Relaxed crystal structures

Ho3Cu3Sb4 (I-43d), relaxed in r2SCAN:
{"group": "I-43d", "cell": {"a": 9.512}, "sites": [["Ho", "12a", 0.375, 0, 0.25], ["Cu", "12b", 0.875, 0, 0.25], ["Sb", "16c", 0.0788, 0.0788, 0.0788]]}

Ag6TlTe2 (P4/mmm), relaxed in r2SCAN:
{"group": "P4/mmm", "cell": {"a": 4.459, "c": 10.815}, "sites": [["Ag", "1a", 0, 0, 0], ["Ag", "1c", 0.5, 0.5, 0], ["Ag", "4i", 0, 0.5, 0.1638], ["Tl", "1b", 0, 0, 0.5], ["Te", "2h", 0.5, 0.5, 0.3259]]}

In2SnTe (P4/nmm), relaxed in r2SCAN:
{"group": "P4/nmm", "origin": 2, "cell": {"a": 4.417, "c": 12.529}, "sites": [["In", "4f", 0.75, 0.25, 0.1229], ["Sn", "2c", 0.25, 0.25, 0.37], ["Te", "2c", 0.25, 0.25, 0.6117]]}

BiSb2Te3 (P-3m1), relaxed in r2SCAN:
{"group": "P-3m1", "cell": {"a": 4.357, "c": 25.253}, "sites": [["Bi", "2c", 0, 0, 0.1346], ["Sb", "2d", "1/3", "2/3", 0.2947], ["Sb", "2d", "1/3", "2/3", 0.5299], ["Te", "2c", 0, 0, 0.3609], ["Te", "2d", "1/3", "2/3", 0.0658], ["Te", "2d", "1/3", "2/3", 0.7829]]}
